Relaxed structures from a DFT study of CO2 adsorbed on bare NiAl(110)

They can include metastable forms and reference structures, such as a clean host or a free molecule. Learned potentials proposed many of the starting structures, and made any amorphous part.

A slab (Al32CNi32O2), relaxed in r2SCAN+rVV10 with the first 32 atoms held:
67
Lattice="11.4299 0 0 -5.7149 8.0822 0 0 0 23" pbc="T T F"
Al 1.429 0 5
Al 4.286 0 5
Al 7.144 0 5
Al 10.001 0 5
Ni 0 2.021 5
Ni 2.857 2.021 5
Ni 5.715 2.021 5
Ni 8.572 2.021 5
Al -1.429 4.041 5
Al 1.429 4.041 5
Al 4.286 4.041 5
Al 7.144 4.041 5
Ni -2.857 6.062 5
Ni 0 6.062 5
Ni 2.857 6.062 5
Ni 5.715 6.062 5
Ni 0 0 7.021
Ni 2.857 0 7.021
Ni 5.715 0 7.021
Ni 8.572 0 7.021
Al -1.429 2.021 7.021
Al 1.429 2.021 7.021
Al 4.286 2.021 7.021
Al 7.144 2.021 7.021
Ni -2.857 4.041 7.021
Ni 0 4.041 7.021
Ni 2.857 4.041 7.021
Ni 5.715 4.041 7.021
Al -4.286 6.062 7.021
Al -1.429 6.062 7.021
Al 1.429 6.062 7.021
Al 4.286 6.062 7.021
Al 4.287 0.006 9.03
Al 7.142 0 9.018
Ni -0.012 2.008 9.004
Ni 8.583 2.005 9.004
Al -1.431 4.041 9.025
Al 1.398 4.041 9.002
Al 7.179 4.041 8.998
Ni -2.846 6.077 9.001
Ni -0.01 6.073 9.009
Al -4.288 8.081 9.02
Al 4.285 8.076 9.031
Ni 2.869 2.033 9.06
Ni 5.694 2.03 9.08
Al 4.287 4.04 9.076
Ni 2.87 6.048 9.061
Ni 5.691 6.051 9.077
Ni 2.852 0.009 10.923
Ni 5.719 0.003 10.925
Ni -2.825 4.04 10.936
Ni -0.035 4.039 10.925
Ni 5.9 4.043 10.88
Ni -5.71 8.077 10.926
Ni 2.851 8.071 10.921
Ni 2.762 4.039 10.954
Al 1.387 2.008 11.119
Al 7.198 1.992 11.131
Al 9.999 2.003 11.148
Al -4.232 6.087 11.127
Al -1.427 6.076 11.147
Al 1.389 6.073 11.122
Al 4.281 1.936 11.31
Al 4.276 6.14 11.309
C 3.945 4.038 12.425
O 4.392 2.917 12.9
O 4.401 5.157 12.898

A slab (Al32CNi32O2), relaxed in r2SCAN+rVV10 with the first 32 atoms held:
67
Lattice="11.4299 0 0 -5.7149 8.0822 0 0 0 23" pbc="T T F"
Al 1.429 0 5
Al 4.286 0 5
Al 7.144 0 5
Al 10.001 0 5
Ni 0 2.021 5
Ni 2.857 2.021 5
Ni 5.715 2.021 5
Ni 8.572 2.021 5
Al -1.429 4.041 5
Al 1.429 4.041 5
Al 4.286 4.041 5
Al 7.144 4.041 5
Ni -2.857 6.062 5
Ni 0 6.062 5
Ni 2.857 6.062 5
Ni 5.715 6.062 5
Ni 0 0 7.021
Ni 2.857 0 7.021
Ni 5.715 0 7.021
Ni 8.572 0 7.021
Al -1.429 2.021 7.021
Al 1.429 2.021 7.021
Al 4.286 2.021 7.021
Al 7.144 2.021 7.021
Ni -2.857 4.041 7.021
Ni 0 4.041 7.021
Ni 2.857 4.041 7.021
Ni 5.715 4.041 7.021
Al -4.286 6.062 7.021
Al -1.429 6.062 7.021
Al 1.429 6.062 7.021
Al 4.286 6.062 7.021
Al 1.429 0 9.042
Al 4.286 0.001 9.041
Al 7.144 0.001 9.041
Al 10.001 0.001 9.042
Ni 0 2.021 9.013
Ni 2.857 2.021 9.014
Ni 5.714 2.021 9.015
Ni 8.573 2.021 9.015
Al -1.43 4.042 9.04
Al 1.429 4.042 9.039
Al 4.287 4.042 9.04
Al 7.144 4.042 9.044
Ni -2.857 6.062 9.015
Ni 0 6.062 9.014
Ni 2.857 6.062 9.013
Ni 5.715 6.062 9.015
Ni 0 0 10.945
Ni 2.857 0 10.945
Ni 5.715 0.001 10.945
Ni 8.572 0.001 10.945
Ni -2.855 4.042 10.948
Ni 0.001 4.042 10.942
Ni 2.856 4.042 10.942
Ni 5.712 4.042 10.948
Al -1.427 2.022 11.143
Al 1.429 2.02 11.144
Al 4.284 2.021 11.144
Al 7.144 2.021 11.142
Al -4.286 6.062 11.142
Al -1.427 6.062 11.143
Al 1.429 6.063 11.143
Al 4.284 6.062 11.143
O 1.444 2.924 14.429
C 1.417 4.085 14.41
O 1.391 5.246 14.402

A slab (Al32CNi32O2), relaxed in r2SCAN+rVV10 with the first 32 atoms held:
67
Lattice="11.4299 0 0 -5.7149 8.0822 0 0 0 23" pbc="T T F"
Al 1.429 0 5
Al 4.286 0 5
Al 7.144 0 5
Al 10.001 0 5
Ni 0 2.021 5
Ni 2.857 2.021 5
Ni 5.715 2.021 5
Ni 8.572 2.021 5
Al -1.429 4.041 5
Al 1.429 4.041 5
Al 4.286 4.041 5
Al 7.144 4.041 5
Ni -2.857 6.062 5
Ni 0 6.062 5
Ni 2.857 6.062 5
Ni 5.715 6.062 5
Ni 0 0 7.021
Ni 2.857 0 7.021
Ni 5.715 0 7.021
Ni 8.572 0 7.021
Al -1.429 2.021 7.021
Al 1.429 2.021 7.021
Al 4.286 2.021 7.021
Al 7.144 2.021 7.021
Ni -2.857 4.041 7.021
Ni 0 4.041 7.021
Ni 2.857 4.041 7.021
Ni 5.715 4.041 7.021
Al -4.286 6.062 7.021
Al -1.429 6.062 7.021
Al 1.429 6.062 7.021
Al 4.286 6.062 7.021
Ni -0.003 2.022 8.988
Ni 5.721 2.025 8.998
Al -1.431 4.047 9.034
Al 7.147 4.047 9.034
Ni 2.855 6.033 9.01
Ni -2.852 6.063 9.031
Ni 5.676 6.063 9.043
Al -4.285 8.068 9.013
Al -1.424 8.073 9.011
Al 1.437 8.079 9.031
Al 4.273 8.08 9.036
Ni 2.859 2.021 9.066
Ni 8.57 2.001 9.059
Al 1.447 4.033 9.057
Al 4.265 4.033 9.057
Ni 0.038 6.06 9.051
Ni -0.014 4.043 10.934
Ni 5.727 4.054 10.931
Ni -5.695 8.063 10.904
Ni -2.856 8.059 10.925
Ni -0.018 8.064 10.905
Ni 8.566 0.13 10.97
Ni -2.855 4.062 10.954
Al 1.368 1.937 11.098
Al 4.351 1.943 11.102
Al -1.411 2.055 11.134
Al 7.117 2.059 11.14
Ni 2.851 3.83 11.111
Al -1.416 6.063 11.169
Al 1.424 6.053 11.194
Al 4.285 6.054 11.196
Al 7.137 6.063 11.163
O 2.854 6.627 12.122
C 2.838 3.816 12.867
O 2.833 3.796 14.012

A slab (Al32CNi32O2), relaxed in rev-vdW-DF2 with the first 32 atoms held:
67
Lattice="11.5225 0 0 -5.7612 8.1476 0 0 0 23.1863" pbc="T T F"
Al 1.441 0 5.04
Al 4.321 0 5.04
Al 7.202 0 5.04
Al 10.082 0 5.04
Ni 0 2.037 5.04
Ni 2.88 2.037 5.04
Ni 5.761 2.037 5.04
Ni 8.641 2.037 5.04
Al -1.441 4.074 5.04
Al 1.441 4.074 5.04
Al 4.321 4.074 5.04
Al 7.202 4.074 5.04
Ni -2.88 6.111 5.04
Ni 0 6.111 5.04
Ni 2.88 6.111 5.04
Ni 5.761 6.111 5.04
Ni 0 0 7.078
Ni 2.88 0 7.078
Ni 5.761 0 7.078
Ni 8.641 0 7.078
Al -1.441 2.037 7.078
Al 1.441 2.037 7.078
Al 4.321 2.037 7.078
Al 7.202 2.037 7.078
Ni -2.88 4.074 7.078
Ni 0 4.074 7.078
Ni 2.88 4.074 7.078
Ni 5.761 4.074 7.078
Al -4.321 6.111 7.078
Al -1.441 6.111 7.078
Al 1.441 6.111 7.078
Al 4.321 6.111 7.078
Al 4.322 0.007 9.104
Al 7.199 0.001 9.094
Ni -0.012 2.022 9.073
Ni 2.892 2.05 9.132
Ni 8.652 2.018 9.076
Al -1.441 4.074 9.1
Al 1.408 4.074 9.077
Al 7.244 4.073 9.065
Ni -2.869 6.129 9.071
Ni -0.011 6.125 9.079
Ni 2.894 6.096 9.133
Ni 5.735 6.098 9.149
Al -4.324 8.146 9.096
Al 4.32 8.14 9.106
Ni 5.738 2.048 9.151
Al 4.32 4.073 9.151
Ni 2.876 0.006 11.016
Ni 5.763 0 11.019
Ni -2.848 4.073 11.029
Ni -0.035 4.071 11.018
Ni 2.788 4.07 11.04
Ni 5.95 4.074 10.952
Ni -5.759 8.144 11.021
Ni 2.874 8.139 11.015
Al 1.4 2.025 11.218
Al 7.249 2.009 11.233
Al 10.079 2.021 11.25
Al -4.273 6.134 11.231
Al -1.44 6.123 11.248
Al 1.402 6.122 11.221
Al 4.317 1.944 11.418
Al 4.31 6.199 11.417
C 3.971 4.07 12.533
O 4.406 2.943 13.023
O 4.407 5.199 13.02

A slab (Al32CNi32O2), relaxed in vdW-DF2 with the first 32 atoms held:
67
Lattice="11.7522 0 0 -5.8761 8.3101 0 0 0 23.6486" pbc="T T F"
Al 1.469 0 5.141
Al 4.407 0 5.141
Al 7.346 0 5.141
Al 10.283 0 5.141
Ni 0 2.078 5.141
Ni 2.938 2.078 5.141
Ni 5.876 2.078 5.141
Ni 8.814 2.078 5.141
Al -1.469 4.155 5.141
Al 1.469 4.155 5.141
Al 4.407 4.155 5.141
Al 7.346 4.155 5.141
Ni -2.938 6.233 5.141
Ni 0 6.233 5.141
Ni 2.938 6.233 5.141
Ni 5.876 6.233 5.141
Ni 0 0 7.219
Ni 2.938 0 7.219
Ni 5.876 0 7.219
Ni 8.814 0 7.219
Al -1.469 2.078 7.219
Al 1.469 2.078 7.219
Al 4.407 2.078 7.219
Al 7.346 2.078 7.219
Ni -2.938 4.155 7.219
Ni 0 4.155 7.219
Ni 2.938 4.155 7.219
Ni 5.876 4.155 7.219
Al -4.407 6.233 7.219
Al -1.469 6.233 7.219
Al 1.469 6.233 7.219
Al 4.407 6.233 7.219
Ni 8.831 2.048 9.243
Ni -0.013 2.051 9.239
Al 1.425 4.156 9.247
Al 7.417 4.153 9.221
Ni -2.923 6.261 9.237
Ni -0.014 6.257 9.246
Al 4.409 0.011 9.286
Al 7.341 0.005 9.278
Ni 2.948 2.091 9.321
Ni 5.845 2.1 9.343
Al -1.466 4.154 9.278
Ni 2.951 6.216 9.322
Ni 5.843 6.206 9.341
Al -4.412 8.302 9.281
Al 4.407 8.298 9.288
Al 4.389 4.153 9.425
Ni 2.931 0.004 11.248
Ni -0.061 4.15 11.248
Ni 6.214 4.157 11.161
Ni 2.928 8.302 11.245
Ni 2.676 4.149 11.316
Ni -2.857 4.153 11.267
Ni -5.873 8.306 11.256
Ni 0.004 8.305 11.252
Al 1.402 2.045 11.456
Al 7.414 2.036 11.471
Al 10.28 2.054 11.487
Al -1.468 6.25 11.483
Al -4.335 6.268 11.471
Al 1.404 6.26 11.457
Al 4.413 1.927 11.65
Al 4.401 6.371 11.643
C 3.963 4.147 12.749
O 4.484 3.022 13.183
O 4.485 5.276 13.176

A slab (Al32CNi32O2), relaxed in rev-vdW-DF2 with the first 32 atoms held:
67
Lattice="11.5225 0 0 -5.7612 8.1476 0 0 0 23.1863" pbc="T T F"
Al 1.441 0 5.04
Al 4.321 0 5.04
Al 7.202 0 5.04
Al 10.082 0 5.04
Ni 0 2.037 5.04
Ni 2.88 2.037 5.04
Ni 5.761 2.037 5.04
Ni 8.641 2.037 5.04
Al -1.441 4.074 5.04
Al 1.441 4.074 5.04
Al 4.321 4.074 5.04
Al 7.202 4.074 5.04
Ni -2.88 6.111 5.04
Ni 0 6.111 5.04
Ni 2.88 6.111 5.04
Ni 5.761 6.111 5.04
Ni 0 0 7.078
Ni 2.88 0 7.078
Ni 5.761 0 7.078
Ni 8.641 0 7.078
Al -1.441 2.037 7.078
Al 1.441 2.037 7.078
Al 4.321 2.037 7.078
Al 7.202 2.037 7.078
Ni -2.88 4.074 7.078
Ni 0 4.074 7.078
Ni 2.88 4.074 7.078
Ni 5.761 4.074 7.078
Al -4.321 6.111 7.078
Al -1.441 6.111 7.078
Al 1.441 6.111 7.078
Al 4.321 6.111 7.078
Ni -0.004 2.04 9.054
Ni 2.883 2.041 9.144
Ni 5.766 2.043 9.065
Ni 8.64 2.018 9.13
Al -1.443 4.081 9.107
Al 1.46 4.065 9.136
Al 4.298 4.066 9.136
Al 7.205 4.08 9.107
Ni -2.875 6.114 9.098
Ni 0.043 6.109 9.122
Ni 2.878 6.081 9.081
Ni 5.718 6.112 9.115
Al -4.32 8.132 9.085
Al -1.435 8.137 9.084
Al 1.449 8.145 9.106
Al 4.307 8.145 9.111
Ni -2.878 4.097 11.045
Ni -0.02 4.075 11.025
Ni 5.78 4.086 11.022
Ni -2.878 8.121 11.015
Ni -0.018 8.122 10.997
Ni 5.78 8.12 10.996
Ni 8.636 0.146 11.056
Al 1.373 1.944 11.193
Al 4.394 1.952 11.199
Al -1.423 2.072 11.237
Al 7.175 2.076 11.243
Ni 2.873 3.844 11.209
Al -1.43 6.111 11.272
Al 1.429 6.095 11.294
Al 4.326 6.094 11.296
Al 7.198 6.112 11.266
O 2.878 6.671 12.213
C 2.849 3.821 12.981
O 2.833 3.79 14.135

A slab (Al32CNi32O2), relaxed in vdW-DF2 with the first 32 atoms held:
67
Lattice="11.7522 0 0 -5.8761 8.3101 0 0 0 23.6486" pbc="T T F"
Al 1.469 0 5.141
Al 4.407 0 5.141
Al 7.346 0 5.141
Al 10.283 0 5.141
Ni 0 2.078 5.141
Ni 2.938 2.078 5.141
Ni 5.876 2.078 5.141
Ni 8.814 2.078 5.141
Al -1.469 4.155 5.141
Al 1.469 4.155 5.141
Al 4.407 4.155 5.141
Al 7.346 4.155 5.141
Ni -2.938 6.233 5.141
Ni 0 6.233 5.141
Ni 2.938 6.233 5.141
Ni 5.876 6.233 5.141
Ni 0 0 7.219
Ni 2.938 0 7.219
Ni 5.876 0 7.219
Ni 8.814 0 7.219
Al -1.469 2.078 7.219
Al 1.469 2.078 7.219
Al 4.407 2.078 7.219
Al 7.346 2.078 7.219
Ni -2.938 4.155 7.219
Ni 0 4.155 7.219
Ni 2.938 4.155 7.219
Ni 5.876 4.155 7.219
Al -4.407 6.233 7.219
Al -1.469 6.233 7.219
Al 1.469 6.233 7.219
Al 4.407 6.233 7.219
Ni -0.002 2.084 9.216
Ni 5.88 2.088 9.227
Ni 2.936 6.219 9.199
Al 7.354 0 9.296
Al 10.269 0.002 9.302
Ni 2.941 2.072 9.337
Ni 8.811 2.062 9.299
Al -1.47 4.162 9.292
Al 7.349 4.162 9.292
Ni -2.933 6.232 9.264
Ni 0.063 6.221 9.29
Ni 5.813 6.224 9.285
Al -4.413 8.284 9.272
Al -1.457 8.29 9.271
Al 1.514 4.143 9.371
Al 4.36 4.144 9.367
Ni -2.937 8.266 11.243
Ni -0.008 8.254 11.234
Ni 5.885 8.251 11.233
Ni 8.806 0.17 11.292
Ni -0.041 4.145 11.266
Ni -2.936 4.172 11.278
Ni 5.917 4.16 11.262
Al 1.357 1.943 11.419
Al 4.524 1.95 11.424
Al -1.457 2.103 11.476
Al 7.321 2.106 11.483
Al -4.399 6.226 11.507
Al -1.468 6.223 11.515
Al 1.399 6.186 11.539
Al 4.465 6.188 11.534
Ni 2.933 3.77 11.563
O 2.934 6.672 12.347
C 2.929 3.818 13.377
O 2.927 3.824 14.531
